Relaxed structures from a DFT study of interstitial Cu at the threading mixed (a+c) dislocation in GaN (P63mc)

They can include metastable forms and reference structures, such as a clean host or a free molecule. Learned potentials proposed many of the starting structures, and made any amorphous part.

The defect in the dipole's cell (CuGa336N336, charge +3), relaxed in r2SCAN:
673
Lattice="19.2073 -19.3712 2.4399 18.9034 19.3712 -3.2153 0 0 10.3674" pbc="T T T"
N 21.723 9.218 -1.776
N 17.003 11.967 -1.823
N 23.355 11.999 -1.793
N 20.2 11.978 -1.741
N 15.634 14.798 -1.742
N 18.799 14.755 -1.628
N 21.958 14.763 -1.625
Ga 28.036 7.47 -1.535
Ga 13.715 10.109 -1.485
Ga 15.311 7.269 -1.351
Ga 26.453 10.175 -1.386
N 20.657 17.538 -1.415
N 17.497 17.561 -1.414
Ga 26.612 4.736 -1.158
Ga 24.912 7.437 -1.219
Ga 16.924 10.095 -1.238
Ga 23.309 10.164 -1.183
Ga 15.412 12.909 -1.242
Ga 24.949 12.923 -1.187
Ga 18.558 7.342 -1.129
Ga 21.759 7.395 -1.089
Ga 20.133 10.129 -1.135
Ga 18.617 12.888 -1.095
Ga 21.799 12.909 -1.078
Ga 23.495 4.669 -0.957
Ga 20.331 4.617 -0.92
Ga 17.256 15.687 -0.949
Ga 20.409 15.674 -0.915
Ga 28.614 2.106 -0.82
Ga 22.283 1.881 -0.655
Ga 25.422 1.967 -0.722
Ga 19.117 18.453 -0.694
Ga 35.355 0.969 -0.628
Ga 32.202 1.257 -0.63
Ga 19.131 1.829 -0.635
Ga 24.177 -0.864 -0.364
Ga 27.27 -0.698 -0.409
N 32.602 4.819 -0.426
N 7.084 4.645 -0.27
Ga 12.856 0.544 -0.131
Ga 34.178 3.784 -0.137
N 10.361 4.576 -0.094
Ga 9.883 0.847 0.036
Ga 6.735 0.919 0.047
N 8.866 7.396 -0.042
Ga 3.576 0.925 0.058
N 10.533 10.197 0.142
N 29.524 4.842 0.22
Ga 16.793 -3.792 0.295
Ga 5.446 3.701 0.27
Ga 8.654 3.669 0.343
N 12.126 7.315 0.254
Ga 28.039 -6.365 0.373
N 31.751 -4.531 0.419
N 13.732 4.396 0.434
N 27.969 7.496 0.405
Ga 7.209 6.471 0.466
N 13.742 10.151 0.484
Ga 11.93 3.576 0.572
Ga 31.191 4.225 0.616
N 15.337 7.269 0.62
N 26.406 10.2 0.558
N 12.211 -4.754 0.715
Ga 10.429 6.411 0.665
N 24.89 7.428 0.727
N 16.931 10.111 0.726
N 15.398 12.947 0.721
Ga 15.401 -6.582 0.811
N 26.588 4.701 0.784
N 18.57 7.326 0.833
N 20.124 10.135 0.821
N 23.283 10.175 0.767
N 24.902 12.958 0.761
N 10.651 -7.423 0.868
Ga 31.37 -6.428 0.906
Ga 30.366 -3.339 0.856
N 17.125 4.499 0.932
Ga 29.593 6.65 0.85
N 21.76 7.38 0.864
Ga 12.091 9.189 0.915
N 18.592 12.914 0.864
N 21.763 12.934 0.875
N 33.552 -1.694 1.032
N 20.358 4.582 1.039
N 23.516 4.631 0.993
Ga 13.681 6.283 1.049
Ga 28.016 9.297 1.04
N 17.166 15.719 1.008
N 20.348 15.708 1.039
N 30.475 -1.394 1.138
N 28.722 2.014 1.143
N 7.561 -7.376 1.225
Ga 13.859 -4.034 1.16
N 25.506 1.888 1.235
Ga 15.3 9.153 1.231
Ga 13.736 12.012 1.166
Ga 12.284 -6.575 1.317
N 9.237 -4.657 1.262
N 35.355 1.011 1.33
N 32.154 1.22 1.327
N 16.004 1.64 1.346
N 19.163 1.782 1.323
N 22.33 1.84 1.302
Ga 26.497 6.549 1.289
Ga 24.882 9.26 1.329
N 19.053 18.493 1.259
Ga 33.356 -3.581 1.383
Ga 28.18 3.853 1.363
Ga 16.963 6.391 1.419
Ga 18.528 9.191 1.424
Ga 16.968 11.964 1.397
Ga 23.352 11.997 1.442
Ga 10.697 -9.229 1.478
N 6.178 -4.6 1.496
Ga 20.195 6.451 1.548
Ga 23.369 6.49 1.505
Ga 21.726 9.228 1.456
Ga 20.18 11.974 1.488
Ga 15.509 14.773 1.487
N 11.203 -1.982 1.565
N 21.074 -0.959 1.637
N 24.239 -0.914 1.589
N 27.409 -0.843 1.552
Ga 15.59 3.515 1.583
Ga 18.743 14.739 1.599
Ga 21.925 14.749 1.607
N 8.067 -1.843 1.686
N 14.755 -1.37 1.692
N 17.896 -1.053 1.705
Ga 18.806 3.654 1.738
Ga 25.125 3.751 1.655
Ga 9.169 -6.498 1.77
Ga 10.837 -3.82 1.843
N 4.912 -1.825 1.767
Ga 35.186 -0.869 1.767
N 12.832 0.573 1.798
Ga 21.99 3.706 1.751
N 34.117 3.817 1.795
Ga 17.448 17.532 1.81
Ga 20.619 17.516 1.813
N 23.03 -3.703 1.917
Ga 32.088 -0.676 1.858
Ga 27.18 1.07 1.945
N 19.868 -3.745 1.997
N 26.278 -3.675 1.95
N 3.602 0.949 2.013
N 6.764 0.947 2.001
N 9.9 0.888 1.988
Ga 23.966 0.965 2.012
N 23.072 -14.722 2.125
Ga 7.775 -3.701 2.133
Ga 17.665 0.835 2.092
Ga 20.799 0.917 2.057
Ga 30.491 1.929 2.108
Ga 33.837 1.955 2.111
N 19.901 -14.721 2.185
N 21.622 -6.485 2.168
N 24.819 -6.458 2.154
N 16.767 -3.878 2.232
Ga 14.655 0.581 2.242
N 5.473 3.726 2.227
N 21.63 -11.979 2.263
N 24.829 -11.969 2.256
N 20.093 -9.246 2.342
N 23.27 -9.223 2.254
N 26.488 -9.208 2.33
N 18.474 -6.535 2.35
N 28.064 -6.434 2.341
Ga 4.653 -3.684 2.261
Ga 25.865 -1.781 2.309
N 8.689 3.704 2.306
N 16.785 -14.659 2.37
N 18.475 -11.969 2.414
Ga 19.547 -1.879 2.417
Ga 22.703 -1.831 2.352
Ga 28.975 -1.733 2.373
Ga 12.878 -1.392 2.399
Ga 9.704 -0.997 2.387
N 31.047 3.801 2.433
N 7.235 6.494 2.426
Ga 19.621 -18.448 2.532
N 29.647 -3.717 2.53
Ga 16.392 -2.031 2.516
Ga 3.366 -0.916 2.5
Ga 6.528 -0.922 2.457
N 11.963 3.599 2.534
N 16.941 -9.25 2.595
Ga 24.661 -4.583 2.629
N 10.466 6.433 2.632
Ga 21.479 -15.681 2.724
N 15.347 -11.921 2.721
N 15.342 -6.556 2.749
Ga 21.483 -4.621 2.664
Ga 11.563 1.7 2.717
Ga 8.384 1.825 2.733
Ga 2.052 1.851 2.738
Ga 5.217 1.858 2.718
Ga 18.343 -15.676 2.83
Ga 23.231 -7.37 2.83
N 31.381 -6.357 2.848
Ga 18.387 -4.683 2.835
Ga 27.933 -4.567 2.82
Ga 32.694 4.676 2.841
N 29.544 6.561 2.787
Ga 20.063 -12.918 2.931
Ga 23.221 -12.907 2.853
Ga 21.694 -10.153 2.927
Ga 24.868 -10.131 2.914
Ga 20.087 -7.41 2.931
Ga 26.427 -7.345 2.895
N 12.118 9.199 2.888
N 13.79 -9.231 2.986
N 13.725 -3.784 2.983
Ga 7.099 4.619 2.952
N 13.735 6.296 3.027
N 27.973 9.261 2.98
Ga 18.553 -10.163 3.099
Ga 28.084 -10.12 3.062
Ga 10.358 4.534 3.118
N 13.722 12.069 3.137
Ga 16.943 -12.884 3.157
N 12.207 -11.882 3.172
Ga 16.973 -7.437 3.213
Ga 29.691 -7.305 3.206
N 26.448 6.502 3.231
Ga 8.849 7.381 3.175
N 15.316 9.168 3.201
N 12.219 -6.517 3.257
Ga 15.324 -4.722 3.306
N 33.153 -3.569 3.307
N 28.094 3.756 3.307
N 24.857 9.242 3.274
Ga 15.421 -10.13 3.422
N 10.639 -9.194 3.419
N 16.981 6.378 3.383
N 18.535 9.193 3.384
N 21.718 9.22 3.408
Ga 10.491 10.19 3.359
N 16.972 11.99 3.363
N 20.187 11.985 3.444
N 23.35 12.001 3.391
Ga 31.406 -4.487 3.52
N 15.534 3.52 3.526
Ga 29.662 4.794 3.489
N 20.182 6.429 3.504
N 23.336 6.46 3.454
Ga 12.081 7.293 3.464
N 15.494 14.834 3.45
Ga 13.85 -12.761 3.562
Ga 13.846 -7.44 3.649
N 25.058 3.705 3.597
N 18.753 14.766 3.557
N 21.942 14.766 3.56
N 9.112 -6.452 3.713
N 35.109 -0.828 3.718
N 18.762 3.623 3.695
N 21.938 3.663 3.704
Ga 13.765 4.418 3.664
Ga 28.033 7.473 3.652
Ga 13.689 10.148 3.683
Ga 12.269 -10.091 3.844
N 10.747 -3.733 3.784
N 32.057 -0.6 3.782
Ga 15.303 7.283 3.829
Ga 26.451 10.176 3.798
N 20.643 17.539 3.768
N 17.462 17.57 3.766
N 27.057 1.028 3.885
N 30.297 1.397 3.928
Ga 16.91 10.11 3.942
Ga 15.367 12.936 3.936
Ga 12.361 -4.726 3.959
N 17.609 0.792 4.041
N 20.736 0.866 4.009
N 23.886 0.911 3.965
Ga 26.606 4.736 4.027
Ga 24.909 7.438 3.965
Ga 20.127 10.133 4.048
Ga 23.306 10.166 4.001
Ga 24.946 12.923 3.997
Ga 10.713 -7.407 4.113
N 7.711 -3.65 4.08
N 33.838 2.069 4.056
Ga 17.083 4.555 4.144
Ga 18.553 7.348 4.054
Ga 21.757 7.396 4.093
Ga 18.599 12.896 4.088
Ga 21.791 12.911 4.106
N 4.594 -3.643 4.212
Ga 33.465 -1.744 4.24
N 14.613 0.551 4.175
Ga 23.494 4.666 4.224
Ga 17.191 15.699 4.218
N 22.631 -1.887 4.303
N 25.774 -1.836 4.253
N 28.893 -1.685 4.289
N 12.825 -1.325 4.334
N 9.653 -0.945 4.347
Ga 20.328 4.618 4.263
Ga 20.387 15.676 4.265
N 19.484 -1.937 4.371
N 6.471 -0.876 4.412
Ga 25.419 1.952 4.449
Ga 28.571 2.108 4.37
N 19.636 -18.42 4.488
Ga 7.58 -7.375 4.467
Ga 9.258 -4.685 4.506
N 16.381 -2.113 4.465
N 3.307 -0.876 4.453
Ga 19.128 1.83 4.547
Ga 22.278 1.879 4.527
Ga 19.101 18.454 4.487
N 21.417 -4.667 4.614
N 24.599 -4.623 4.583
Ga 30.292 -0.473 4.609
Ga 35.35 0.965 4.559
Ga 32.229 1.225 4.576
Ga 15.981 1.72 4.568
N 21.493 -15.658 4.678
Ga 6.162 -4.616 4.733
Ga 27.245 -0.728 4.747
N 11.502 1.789 4.677
N 2.001 1.89 4.691
N 5.174 1.897 4.673
N 8.349 1.872 4.69
N 18.335 -15.649 4.779
N 23.231 -12.89 4.807
N 23.21 -7.388 4.785
N 18.3 -4.744 4.779
N 27.857 -4.552 4.788
Ga 11.151 -2.064 4.795
Ga 24.168 -0.87 4.819
N 32.559 4.77 4.767
N 20.05 -12.905 4.88
N 21.678 -10.153 4.878
N 24.877 -10.123 4.871
N 20.037 -7.434 4.878
N 26.434 -7.35 4.86
Ga 8.029 -1.876 4.913
Ga 14.737 -1.278 4.93
Ga 17.872 -0.989 4.927
Ga 21.029 -0.917 4.864
N 7.084 4.647 4.914
N 18.51 -10.169 5.044
N 28.113 -10.106 5.029
Ga 4.876 -1.847 4.996
N 16.897 -12.88 5.099
Ga 22.971 -3.672 5.137
Ga 26.136 -3.608 5.14
Ga 12.855 0.544 5.053
Ga 34.166 3.771 5.051
N 10.36 4.578 5.09
N 8.868 7.405 5.142
Ga 18.1 -17.51 5.245
N 16.894 -7.472 5.155
N 29.722 -7.283 5.181
N 15.197 -4.805 5.244
Ga 19.843 -3.708 5.228
Ga 9.882 0.848 5.219
Ga 3.574 0.925 5.242
Ga 6.734 0.919 5.23
N 10.535 10.231 5.334
Ga 19.95 -14.757 5.42
Ga 23.104 -14.749 5.355
N 15.353 -10.165 5.363
Ga 21.611 -6.464 5.401
Ga 24.784 -6.431 5.382
Ga 29.414 -3.509 5.381
N 29.547 4.822 5.418
N 12.123 7.323 5.438
N 13.754 -12.86 5.502
Ga 21.655 -11.992 5.496
Ga 24.834 -11.979 5.483
Ga 23.268 -9.218 5.483
Ga 28.007 -6.411 5.532
N 31.273 -4.363 5.459
Ga 16.792 -3.793 5.478
Ga 5.445 3.701 5.453
Ga 8.654 3.67 5.527
Ga 16.846 -14.727 5.607
Ga 20.113 -9.244 5.579
Ga 26.465 -9.201 5.551
N 13.765 -7.472 5.589
Ga 18.491 -6.512 5.591
N 13.729 4.4 5.616
Ga 7.21 6.474 5.649
N 27.977 7.489 5.589
Ga 18.518 -11.995 5.654
N 13.743 10.148 5.655
N 26.409 10.197 5.741
N 12.206 -10.129 5.782
Ga 16.982 -9.27 5.839
Ga 11.928 3.578 5.756
Ga 10.428 6.414 5.849
N 15.335 7.269 5.8
N 12.211 -4.754 5.899
Ga 31.179 4.101 5.862
N 24.888 7.432 5.91
N 16.931 10.111 5.907
N 15.409 12.955 5.907
N 24.904 12.957 5.945
Ga 15.399 -11.976 5.969
Ga 15.399 -6.583 5.995
Ga 31.285 -6.28 6.003
N 26.582 4.713 5.967
Ga 29.603 6.634 6.037
N 18.568 7.327 6.015
N 21.756 7.384 6.046
N 20.123 10.136 6.004
N 23.283 10.176 5.95
N 18.597 12.916 6.047
N 10.651 -7.424 6.052
N 17.122 4.5 6.114
Ga 12.088 9.195 6.099
N 21.766 12.934 6.058
Ga 13.847 -9.264 6.231
N 33.471 -1.669 6.2
N 20.351 4.586 6.222
N 23.501 4.645 6.173
Ga 13.679 6.285 6.232
Ga 28.019 9.292 6.223
N 17.205 15.732 6.177
N 20.361 15.711 6.219
Ga 13.858 -4.033 6.345
N 28.635 2.04 6.31
Ga 13.774 11.972 6.343
Ga 12.276 -11.92 6.415
N 7.558 -7.375 6.409
N 9.234 -4.657 6.446
N 25.443 1.93 6.404
Ga 15.305 9.145 6.413
N 19.067 18.497 6.44
Ga 12.283 -6.575 6.5
Ga 33.129 -3.543 6.488
N 30.299 -0.445 6.51
N 35.361 1.022 6.518
N 32.256 1.343 6.499
N 15.998 1.641 6.529
N 19.152 1.785 6.505
N 22.306 1.848 6.483
Ga 26.497 6.556 6.472
Ga 24.882 9.262 6.513
Ga 28.178 3.869 6.556
Ga 16.962 6.391 6.602
Ga 18.53 9.19 6.607
Ga 21.726 9.231 6.64
Ga 16.981 11.959 6.581
Ga 23.354 11.997 6.626
Ga 10.697 -9.229 6.662
N 6.172 -4.599 6.68
N 11.201 -1.982 6.749
N 27.185 -0.708 6.659
Ga 20.192 6.453 6.731
Ga 23.364 6.499 6.688
Ga 20.184 11.973 6.671
Ga 15.595 14.78 6.66
N 21.046 -0.955 6.819
N 24.177 -0.899 6.773
Ga 15.589 3.515 6.768
Ga 25.107 3.778 6.836
Ga 18.767 14.74 6.78
Ga 21.934 14.749 6.79
N 8.064 -1.843 6.87
N 14.75 -1.372 6.875
N 17.883 -1.052 6.888
Ga 35.152 -0.861 6.943
Ga 18.801 3.655 6.921
Ga 21.981 3.712 6.935
Ga 9.168 -6.498 6.953
Ga 10.835 -3.821 7.027
N 4.906 -1.825 6.95
Ga 32.102 -0.578 7.035
N 12.829 0.573 6.982
N 34.141 3.861 6.984
Ga 17.472 17.538 6.995
Ga 20.629 17.518 6.996
N 22.967 -3.701 7.093
N 26.072 -3.634 7.092
Ga 27.084 1.144 7.131
N 18.047 -17.463 7.197
N 19.844 -3.745 7.179
Ga 28.86 -1.392 7.242
N 3.601 0.948 7.196
N 6.762 0.946 7.184
N 9.899 0.887 7.172
Ga 20.784 0.92 7.241
Ga 23.932 0.978 7.193
Ga 30.38 1.546 7.179
N 23.07 -14.723 7.309
N 24.806 -6.452 7.345
Ga 7.771 -3.702 7.317
N 29.096 -3.341 7.279
Ga 17.658 0.836 7.276
Ga 33.866 2.01 7.312
N 19.896 -14.723 7.369
N 21.627 -11.982 7.446
N 24.828 -11.969 7.44
N 23.267 -9.227 7.437
N 21.613 -6.488 7.354
N 16.756 -3.88 7.416
Ga 4.644 -3.684 7.444
Ga 14.652 0.581 7.426
N 5.473 3.726 7.411
N 16.771 -14.668 7.549
N 20.088 -9.251 7.526
N 26.486 -9.201 7.514
N 18.467 -6.54 7.534
N 28.043 -6.416 7.5
Ga 22.664 -1.829 7.534
Ga 25.796 -1.745 7.505
N 8.689 3.704 7.49
N 18.468 -11.975 7.598
Ga 19.529 -1.88 7.602
Ga 12.874 -1.392 7.582
Ga 9.702 -0.997 7.57
Ga 6.524 -0.923 7.64
N 7.237 6.495 7.609
Ga 19.617 -18.451 7.716
Ga 16.384 -2.033 7.701
Ga 3.359 -0.917 7.682
N 11.963 3.597 7.717
N 31.055 3.759 7.678
N 16.934 -9.259 7.78
Ga 21.448 -4.625 7.85
Ga 24.561 -4.58 7.825
Ga 27.653 -4.552 7.773
N 10.467 6.432 7.815
Ga 21.476 -15.682 7.908
N 15.331 -11.94 7.908
N 15.339 -6.559 7.933
Ga 11.561 1.699 7.9
Ga 8.383 1.824 7.917
Ga 2.053 1.851 7.922
Ga 5.216 1.857 7.902
Ga 18.336 -15.678 8.013
Ga 23.22 -12.907 8.036
Ga 23.223 -7.377 8.014
N 31.398 -6.302 8.01
Ga 18.372 -4.687 8.02
Ga 32.676 4.69 8.011
N 29.544 6.561 7.971
Ga 20.06 -12.92 8.115
Ga 21.691 -10.156 8.111
Ga 24.867 -10.13 8.099
Ga 20.08 -7.416 8.115
Ga 26.418 -7.345 8.094
Ga 7.099 4.62 8.135
N 12.128 9.193 8.07
Ga 28.086 -10.108 8.245
N 13.788 -9.236 8.17
N 13.722 -3.786 8.167
N 13.738 6.291 8.21
N 27.974 9.26 8.163
Ga 16.936 -12.891 8.34
Ga 18.549 -10.168 8.283
Ga 10.358 4.533 8.301
N 13.788 12.003 8.31
N 12.204 -11.887 8.352
Ga 16.967 -7.444 8.397
Ga 29.693 -7.26 8.394
N 12.218 -6.519 8.441
N 26.449 6.502 8.416
Ga 8.851 7.38 8.358
N 15.335 9.145 8.383
Ga 15.319 -4.727 8.491
N 33.236 -3.535 8.46
N 28.094 3.755 8.498
N 24.859 9.242 8.458
Ga 10.497 10.184 8.539
Ga 15.414 -10.144 8.606
N 10.641 -9.197 8.603
Ga 29.679 4.773 8.643
N 16.988 6.37 8.567
N 23.338 6.462 8.638
Ga 12.083 7.288 8.648
N 18.545 9.184 8.567
Ga 13.829 -12.799 8.744
N 15.537 3.518 8.711
N 20.186 6.426 8.687
Ga 13.844 -7.445 8.833
N 25.056 3.715 8.782
Ga 13.767 4.415 8.849
N 9.113 -6.453 8.896
Ga 31.791 -4.657 8.889
N 35.14 -0.821 8.895
N 18.765 3.621 8.88
N 21.941 3.665 8.889
Ga 12.269 -10.098 9.028
N 10.747 -3.734 8.968
N 32.129 -0.586 8.961
Ga 12.359 -4.728 9.143
N 28.842 -1.367 9.135
N 27.057 1.069 9.097
N 30.32 1.364 9.131
N 17.611 0.792 9.225
N 20.74 0.868 9.195
N 23.893 0.92 9.152
Ga 10.713 -7.41 9.296
N 7.713 -3.65 9.263
Cu 28.98 -3.235 9.273
N 33.839 2.084 9.271
Ga 17.087 4.55 9.33
N 4.599 -3.643 9.394
Ga 33.518 -1.724 9.446
N 14.614 0.55 9.358
N 22.639 -1.882 9.49
N 25.802 -1.816 9.469
N 12.827 -1.326 9.518
N 9.654 -0.945 9.531
N 16.383 -2.112 9.65
N 19.488 -1.935 9.556
N 3.313 -0.875 9.635
N 6.474 -0.876 9.596
N 19.637 -18.42 9.671
Ga 7.582 -7.376 9.651
Ga 9.259 -4.686 9.689
Ga 30.365 -0.551 9.743
N 21.422 -4.662 9.802
N 24.603 -4.609 9.786
N 27.818 -4.583 9.846
Ga 15.983 1.719 9.752
N 21.495 -15.658 9.861
Ga 6.165 -4.617 9.916
N 11.503 1.788 9.86
N 2.004 1.892 9.875
N 5.175 1.897 9.856
N 8.35 1.871 9.873
N 18.341 -15.644 9.963
N 23.234 -12.888 9.99
N 23.218 -7.385 9.968
N 18.303 -4.741 9.964
Ga 11.152 -2.065 9.979
Ga 21.035 -0.915 10.049
N 20.054 -12.901 10.064
N 21.683 -10.15 10.062
N 24.884 -10.118 10.056
N 20.041 -7.431 10.062
N 26.461 -7.336 10.055
Ga 8.031 -1.876 10.097
Ga 14.738 -1.277 10.115
Ga 17.875 -0.988 10.112
N 18.515 -10.162 10.227
N 28.12 -10.104 10.211
Ga 4.88 -1.847 10.179
N 16.907 -12.863 10.281
N 16.897 -7.468 10.339
Ga 22.974 -3.665 10.331
Ga 18.105 -17.506 10.427
N 29.758 -7.264 10.368
N 15.199 -4.803 10.429
Ga 19.846 -3.705 10.415
Ga 26.161 -3.615 10.351
Ga 23.106 -14.748 10.538
N 15.357 -10.157 10.546
Ga 19.955 -14.754 10.603
Ga 21.617 -6.461 10.585
Ga 24.795 -6.43 10.565
N 13.76 -12.842 10.682
Ga 21.659 -11.99 10.68
Ga 24.837 -11.976 10.667
Ga 23.273 -9.215 10.668
Ga 26.474 -9.194 10.737
Ga 16.861 -14.706 10.794
Ga 18.526 -11.987 10.837
Ga 20.118 -9.24 10.763
N 13.767 -7.47 10.773
Ga 18.494 -6.51 10.775
N 12.206 -10.126 10.967
Ga 16.986 -9.265 11.021
Ga 15.403 -11.969 11.146
Ga 13.848 -9.263 11.414
Ga 12.276 -11.92 11.596
N 18.051 -17.459 12.381
